Relaxed structures from a DFT study of COOH adsorbed on Si-terminated NbSi2(10-12)

They can include metastable forms and reference structures, such as a clean host or a free molecule. Learned potentials proposed many of the starting structures, and made any amorphous part.

A slab (CHNb27O2Si60), relaxed in rev-vdW-DF2 with the first 45 atoms held:
91
Lattice="14.3393 0 0 -4.658 10.7008 0 0 0 25" pbc="T T F"
Si 10.837 1.617 6
Si 6.56 2.243 6.037
Si -0.275 5.184 6
Si 9.787 5.81 6.037
Si 2.952 8.751 6
Si -1.325 9.377 6.037
Si 13.782 0.504 6.487
Si 2.67 4.071 6.487
Si 5.897 7.638 6.487
Nb 8.364 0.541 6.881
Si 4.105 1.081 6.863
Nb 11.592 4.108 6.881
Si 7.332 4.648 6.863
Nb 0.479 7.674 6.881
Si 10.559 8.215 6.863
Nb 0.284 2.986 7.313
Nb 3.511 6.553 7.313
Nb 6.738 10.12 7.313
Nb 1.702 0.082 7.744
Nb 4.929 3.648 7.744
Nb 8.156 7.215 7.744
Si 9.119 3.031 7.763
Si -1.993 6.598 7.763
Si 1.234 10.165 7.763
Si 12.238 1.901 8.138
Si 1.126 5.468 8.138
Si 4.353 9.035 8.138
Si 6.803 2.023 8.588
Si 2.526 2.649 8.626
Si 10.03 5.59 8.588
Si 5.753 6.216 8.626
Si -1.082 9.157 8.588
Si 8.981 9.783 8.626
Si 9.748 0.911 9.076
Si -1.364 4.478 9.076
Si 1.863 8.045 9.076
Nb 4.331 0.947 9.47
Si 0.071 1.487 9.451
Nb 7.558 4.514 9.47
Si 3.298 5.054 9.451
Nb 10.785 8.081 9.47
Si 6.525 8.621 9.451
Nb 10.589 3.393 9.901
Nb -0.523 6.96 9.901
Nb 2.704 10.526 9.901
Nb 12.014 0.496 10.306
Si 5.084 3.428 10.316
Nb 0.894 4.062 10.303
Si 8.306 6.997 10.327
Nb 4.121 7.629 10.311
Si -2.784 10.572 10.321
Si 8.223 2.302 10.707
Si 11.461 5.862 10.701
Si 0.339 9.432 10.708
Si 2.734 2.438 11.242
Si 12.827 3.07 11.166
Si 5.953 5.993 11.23
Si 1.724 6.641 11.184
Si 4.948 10.21 11.186
Si 9.16 9.544 11.316
Si 5.718 1.337 11.703
Si 8.936 4.893 11.7
Si -2.199 8.444 11.766
Nb 0.305 1.419 12.013
Nb 3.538 4.951 12.034
Nb 6.751 8.521 12.043
Si 10.454 1.901 12.214
Si -0.627 5.455 12.185
Si 2.585 9.035 12.212
Nb 3.387 0.212 12.393
Nb 6.585 3.772 12.395
Nb 9.818 7.289 12.463
Si 12.241 0.254 12.936
Nb 7.967 0.893 12.866
Si 1.162 3.808 12.943
Nb 11.198 4.447 12.862
Si 4.391 7.359 12.95
Nb 0.08 8.021 12.874
Si 4.193 2.638 13.206
Si 7.374 6.188 13.204
Si -3.602 9.954 13.171
Si 12.863 2.646 13.573
Si 8.921 3.304 13.604
Si 1.702 6.171 13.584
Si -2.13 6.773 13.614
Si 4.904 9.728 13.583
Si 1.043 10.431 13.59
C 9.806 8.144 14.542
O 10.252 9.364 14.755
H 9.087 6.691 15.482
O 9.425 7.59 15.685

A slab (CHNb27O2Si60), relaxed in rev-vdW-DF2 with the first 45 atoms held:
91
Lattice="14.3393 0 0 -4.658 10.7008 0 0 0 25" pbc="T T F"
Si 10.837 1.617 6
Si 6.56 2.243 6.037
Si -0.275 5.184 6
Si 9.787 5.81 6.037
Si 2.952 8.751 6
Si -1.325 9.377 6.037
Si 13.782 0.504 6.487
Si 2.67 4.071 6.487
Si 5.897 7.638 6.487
Nb 8.364 0.541 6.881
Si 4.105 1.081 6.863
Nb 11.592 4.108 6.881
Si 7.332 4.648 6.863
Nb 0.479 7.674 6.881
Si 10.559 8.215 6.863
Nb 0.284 2.986 7.313
Nb 3.511 6.553 7.313
Nb 6.738 10.12 7.313
Nb 1.702 0.082 7.744
Nb 4.929 3.648 7.744
Nb 8.156 7.215 7.744
Si 9.119 3.031 7.763
Si -1.993 6.598 7.763
Si 1.234 10.165 7.763
Si 12.238 1.901 8.138
Si 1.126 5.468 8.138
Si 4.353 9.035 8.138
Si 6.803 2.023 8.588
Si 2.526 2.649 8.626
Si 10.03 5.59 8.588
Si 5.753 6.216 8.626
Si -1.082 9.157 8.588
Si 8.981 9.783 8.626
Si 9.748 0.911 9.076
Si -1.364 4.478 9.076
Si 1.863 8.045 9.076
Nb 4.331 0.947 9.47
Si 0.071 1.487 9.451
Nb 7.558 4.514 9.47
Si 3.298 5.054 9.451
Nb 10.785 8.081 9.47
Si 6.525 8.621 9.451
Nb 10.589 3.393 9.901
Nb -0.523 6.96 9.901
Nb 2.704 10.526 9.901
Nb 12.007 0.498 10.315
Si 5.076 3.42 10.311
Nb 0.89 4.06 10.306
Si 8.312 6.989 10.319
Nb 4.119 7.626 10.309
Si -2.799 10.563 10.314
Si 8.222 2.285 10.706
Si 11.443 5.88 10.721
Si 0.334 9.439 10.707
Si 12.834 3.06 11.159
Si 5.954 6.008 11.238
Si 1.725 6.627 11.173
Si 4.954 10.197 11.188
Si 2.726 2.434 11.252
Si 9.175 9.572 11.259
Si 5.696 1.325 11.702
Si 8.962 4.883 11.749
Si -2.168 8.471 11.68
Nb 0.318 1.379 12.027
Nb 3.543 4.946 12.031
Nb 6.768 8.519 12.033
Si -0.666 5.467 12.2
Si 2.57 9.008 12.209
Si 10.455 1.936 12.254
Nb 3.35 0.206 12.401
Nb 6.547 3.781 12.395
Nb 9.807 7.348 12.396
Nb 7.938 0.835 12.833
Si 1.162 3.805 12.934
Nb 11.239 4.475 12.917
Nb 0.076 8.01 12.854
Si 12.262 0.234 12.957
Si 4.395 7.333 12.952
Si 4.204 2.636 13.207
Si 7.395 6.233 13.205
Si -3.665 9.767 13.193
Si 12.922 2.636 13.541
Si 8.727 3.158 13.605
Si 1.717 6.183 13.572
Si -2.2 6.95 13.594
Si 4.874 9.677 13.579
Si 1.022 10.415 13.594
O 10.596 4.508 15.067
C 9.511 3.891 15.195
O 8.966 3.751 16.401
H 9.546 4.201 17.058

A slab (CHNb27O2Si60), relaxed in rev-vdW-DF2 with the first 45 atoms held:
91
Lattice="14.3393 0 0 -4.658 10.7008 0 0 0 25" pbc="T T F"
Si 10.837 1.617 6
Si 6.56 2.243 6.037
Si -0.275 5.184 6
Si 9.787 5.81 6.037
Si 2.952 8.751 6
Si -1.325 9.377 6.037
Si 13.782 0.504 6.487
Si 2.67 4.071 6.487
Si 5.897 7.638 6.487
Nb 8.364 0.541 6.881
Si 4.105 1.081 6.863
Nb 11.592 4.108 6.881
Si 7.332 4.648 6.863
Nb 0.479 7.674 6.881
Si 10.559 8.215 6.863
Nb 0.284 2.986 7.313
Nb 3.511 6.553 7.313
Nb 6.738 10.12 7.313
Nb 1.702 0.082 7.744
Nb 4.929 3.648 7.744
Nb 8.156 7.215 7.744
Si 9.119 3.031 7.763
Si -1.993 6.598 7.763
Si 1.234 10.165 7.763
Si 12.238 1.901 8.138
Si 1.126 5.468 8.138
Si 4.353 9.035 8.138
Si 6.803 2.023 8.588
Si 2.526 2.649 8.626
Si 10.03 5.59 8.588
Si 5.753 6.216 8.626
Si -1.082 9.157 8.588
Si 8.981 9.783 8.626
Si 9.748 0.911 9.076
Si -1.364 4.478 9.076
Si 1.863 8.045 9.076
Nb 4.331 0.947 9.47
Si 0.071 1.487 9.451
Nb 7.558 4.514 9.47
Si 3.298 5.054 9.451
Nb 10.785 8.081 9.47
Si 6.525 8.621 9.451
Nb 10.589 3.393 9.901
Nb -0.523 6.96 9.901
Nb 2.704 10.526 9.901
Nb 12.008 0.492 10.315
Si 5.077 3.421 10.317
Nb 0.892 4.058 10.306
Si 8.31 6.986 10.323
Nb 4.119 7.624 10.308
Si -2.8 10.561 10.317
Si 8.224 2.293 10.709
Si 11.435 5.891 10.702
Si 0.334 9.441 10.708
Si 12.843 3.047 11.141
Si 5.957 5.999 11.23
Si 1.728 6.63 11.175
Si 4.952 10.192 11.188
Si 2.726 2.43 11.254
Si 9.178 9.567 11.264
Si 5.697 1.324 11.706
Si 8.946 4.889 11.749
Si -2.176 8.468 11.694
Nb 0.314 1.373 12.035
Nb 3.54 4.943 12.034
Nb 6.765 8.513 12.033
Si 10.454 1.916 12.242
Si -0.649 5.465 12.192
Si 2.572 9.011 12.21
Nb 3.348 0.2 12.405
Nb 6.557 3.775 12.402
Nb 9.802 7.337 12.408
Nb 7.945 0.836 12.834
Si 1.161 3.796 12.936
Nb 11.232 4.466 12.887
Si 4.402 7.329 12.947
Nb 0.08 8.01 12.853
Si 12.238 0.226 12.96
Si 4.202 2.633 13.207
Si 7.366 6.221 13.213
Si -3.674 9.761 13.207
Si 12.87 2.616 13.522
Si 8.789 3.166 13.583
Si 1.703 6.169 13.573
Si -2.177 6.904 13.583
Si 4.879 9.678 13.582
Si 1.022 10.422 13.594
C 10.393 4.367 14.976
O 9.29 3.695 15.194
H 11.676 5.375 15.894
O 10.87 4.858 16.111

A slab (CHNb27O2Si60), relaxed in rev-vdW-DF2 with the first 45 atoms held:
91
Lattice="14.3393 0 0 -4.658 10.7008 0 0 0 25" pbc="T T F"
Si 10.837 1.617 6
Si 6.56 2.243 6.037
Si -0.275 5.184 6
Si 9.787 5.81 6.037
Si 2.952 8.751 6
Si -1.325 9.377 6.037
Si 13.782 0.504 6.487
Si 2.67 4.071 6.487
Si 5.897 7.638 6.487
Nb 8.364 0.541 6.881
Si 4.105 1.081 6.863
Nb 11.592 4.108 6.881
Si 7.332 4.648 6.863
Nb 0.479 7.674 6.881
Si 10.559 8.215 6.863
Nb 0.284 2.986 7.313
Nb 3.511 6.553 7.313
Nb 6.738 10.12 7.313
Nb 1.702 0.082 7.744
Nb 4.929 3.648 7.744
Nb 8.156 7.215 7.744
Si 9.119 3.031 7.763
Si -1.993 6.598 7.763
Si 1.234 10.165 7.763
Si 12.238 1.901 8.138
Si 1.126 5.468 8.138
Si 4.353 9.035 8.138
Si 6.803 2.023 8.588
Si 2.526 2.649 8.626
Si 10.03 5.59 8.588
Si 5.753 6.216 8.626
Si -1.082 9.157 8.588
Si 8.981 9.783 8.626
Si 9.748 0.911 9.076
Si -1.364 4.478 9.076
Si 1.863 8.045 9.076
Nb 4.331 0.947 9.47
Si 0.071 1.487 9.451
Nb 7.558 4.514 9.47
Si 3.298 5.054 9.451
Nb 10.785 8.081 9.47
Si 6.525 8.621 9.451
Nb 10.589 3.393 9.901
Nb -0.523 6.96 9.901
Nb 2.704 10.526 9.901
Nb 12.018 0.491 10.311
Si 5.085 3.426 10.315
Nb 0.893 4.063 10.301
Si 8.321 6.995 10.336
Nb 4.118 7.629 10.309
Si -2.785 10.57 10.322
Si 8.224 2.302 10.704
Si 11.451 5.873 10.706
Si 0.337 9.432 10.705
Si 2.732 2.435 11.243
Si 12.825 3.076 11.168
Si 5.945 5.987 11.212
Si 1.725 6.638 11.175
Si 4.947 10.213 11.185
Si 9.183 9.544 11.332
Si 5.721 1.337 11.703
Si 8.929 4.899 11.707
Si -2.226 8.445 11.79
Nb 0.303 1.425 12.01
Nb 3.536 4.949 12.035
Nb 6.743 8.515 12.034
Si 10.452 1.901 12.213
Si -0.626 5.456 12.179
Si 2.583 9.036 12.209
Nb 3.394 0.208 12.395
Nb 6.583 3.768 12.394
Nb 9.786 7.29 12.483
Si 12.244 0.24 12.94
Nb 7.97 0.894 12.865
Si 1.165 3.809 12.944
Nb 11.194 4.447 12.857
Si 4.39 7.358 12.948
Nb 0.078 8.026 12.868
Si 4.192 2.635 13.209
Si 7.319 6.193 13.198
Si -3.581 10.002 13.224
Si 12.847 2.631 13.571
Si 8.922 3.303 13.602
Si 1.724 6.192 13.573
Si -2.108 6.751 13.602
Si 4.892 9.716 13.582
Si 1.048 10.432 13.591
O 9.533 8.007 14.615
C 10.037 9.146 14.779
O 10.031 9.707 15.986
H 9.601 9.084 16.617

A slab (CHNb27O2Si60), relaxed in rev-vdW-DF2 with the first 45 atoms held:
91
Lattice="14.3393 0 0 -4.658 10.7008 0 0 0 25" pbc="T T F"
Si 10.837 1.617 6
Si 6.56 2.243 6.037
Si -0.275 5.184 6
Si 9.787 5.81 6.037
Si 2.952 8.751 6
Si -1.325 9.377 6.037
Si 13.782 0.504 6.487
Si 2.67 4.071 6.487
Si 5.897 7.638 6.487
Nb 8.364 0.541 6.881
Si 4.105 1.081 6.863
Nb 11.592 4.108 6.881
Si 7.332 4.648 6.863
Nb 0.479 7.674 6.881
Si 10.559 8.215 6.863
Nb 0.284 2.986 7.313
Nb 3.511 6.553 7.313
Nb 6.738 10.12 7.313
Nb 1.702 0.082 7.744
Nb 4.929 3.648 7.744
Nb 8.156 7.215 7.744
Si 9.119 3.031 7.763
Si -1.993 6.598 7.763
Si 1.234 10.165 7.763
Si 12.238 1.901 8.138
Si 1.126 5.468 8.138
Si 4.353 9.035 8.138
Si 6.803 2.023 8.588
Si 2.526 2.649 8.626
Si 10.03 5.59 8.588
Si 5.753 6.216 8.626
Si -1.082 9.157 8.588
Si 8.981 9.783 8.626
Si 9.748 0.911 9.076
Si -1.364 4.478 9.076
Si 1.863 8.045 9.076
Nb 4.331 0.947 9.47
Si 0.071 1.487 9.451
Nb 7.558 4.514 9.47
Si 3.298 5.054 9.451
Nb 10.785 8.081 9.47
Si 6.525 8.621 9.451
Nb 10.589 3.393 9.901
Nb -0.523 6.96 9.901
Nb 2.704 10.526 9.901
Nb 12.007 0.493 10.306
Si 5.078 3.412 10.315
Nb 0.893 4.057 10.308
Si 8.338 7.013 10.34
Nb 4.113 7.633 10.307
Si -2.803 10.552 10.325
Si 8.225 2.298 10.706
Si 11.44 5.868 10.725
Si 0.334 9.44 10.71
Si 12.831 3.063 11.176
Si 5.894 5.973 11.187
Si 1.729 6.63 11.173
Si 4.937 10.212 11.176
Si 2.723 2.425 11.263
Si 9.173 9.546 11.265
Si 5.706 1.312 11.708
Si 8.941 4.891 11.73
Si -2.183 8.441 11.722
Nb 0.308 1.381 12.037
Nb 3.538 4.942 12.041
Nb 6.741 8.527 12.009
Si 10.461 1.897 12.212
Si -0.636 5.454 12.208
Si 2.585 9.027 12.219
Nb 3.359 0.196 12.41
Nb 6.579 3.757 12.379
Nb 9.811 7.33 12.518
Si 12.267 0.199 12.948
Nb 7.961 0.887 12.862
Si 1.15 3.797 12.946
Nb 11.193 4.443 12.882
Si 4.417 7.352 12.949
Nb 0.094 8.016 12.857
Si 4.226 2.632 13.203
Si 7.368 6.233 13.151
Si -3.669 9.794 13.199
Si 12.82 2.592 13.569
Si 8.917 3.264 13.603
Si 1.718 6.172 13.568
Si -2.119 6.832 13.601
Si 4.926 9.748 13.569
Si 1.035 10.422 13.601
C 9.047 6.943 14.666
O 7.85 6.443 14.864
H 10.552 7.49 15.631
O 9.654 7.141 15.827
